Relaxed surfaces of B6N6Sb2GeTe (P3)

Miller indices refer to the conventional cell with roughly a = 4.3 Å, c = 15.7 Å. A slab's termination, or an adsorbate's site, needn't be the most stable one. Unless it was free, the lattice is the bulk crystal's, which may come from another functional.

A (0001) slab (6 B, 1 Ge, 6 N, 2 Sb and 1 Te atoms), relaxed in r2SCAN+rVV10 with the first 8 atoms held:
16
Lattice="4.3102 0 0 -2.1551 3.7328 0 0 0 26.0782" pbc="T T F"
Ge 2.155 1.244 10.737
Te 0 0 12.076
B 1.437 0 15.656
N 2.873 0 15.659
B -0.718 1.244 15.656
N 0.719 1.245 15.659
N -1.437 2.488 15.659
B 1.437 2.489 15.656
Sb 0 0 7.146
Sb 0 2.489 8.677
N 1.437 0 18.946
B 2.873 0 18.944
N -0.718 1.244 18.946
B 0.718 1.244 18.944
B -1.437 2.488 18.944
N 1.437 2.489 18.946

A (0001) slab (6 B, 1 Ge, 6 N, 2 Sb and 1 Te atoms), relaxed in r2SCAN+rVV10 with the first 4 atoms held:
16
Lattice="4.3102 0 0 -2.1551 3.7328 0 0 0 26.3524" pbc="T T F"
Sb 0 0 10.693
Sb 0 2.489 12.231
Ge 2.155 1.244 14.29
Te 0 0 15.629
N 1.437 0 7.13
B 2.874 0 7.133
N -0.719 1.244 7.13
B 0.718 1.244 7.133
B -1.437 2.489 7.133
N 1.437 2.488 7.13
B 1.436 0 19.213
N 2.873 0 19.216
B -0.718 1.244 19.213
N 0.719 1.245 19.216
N -1.437 2.488 19.216
B 1.437 2.489 19.213
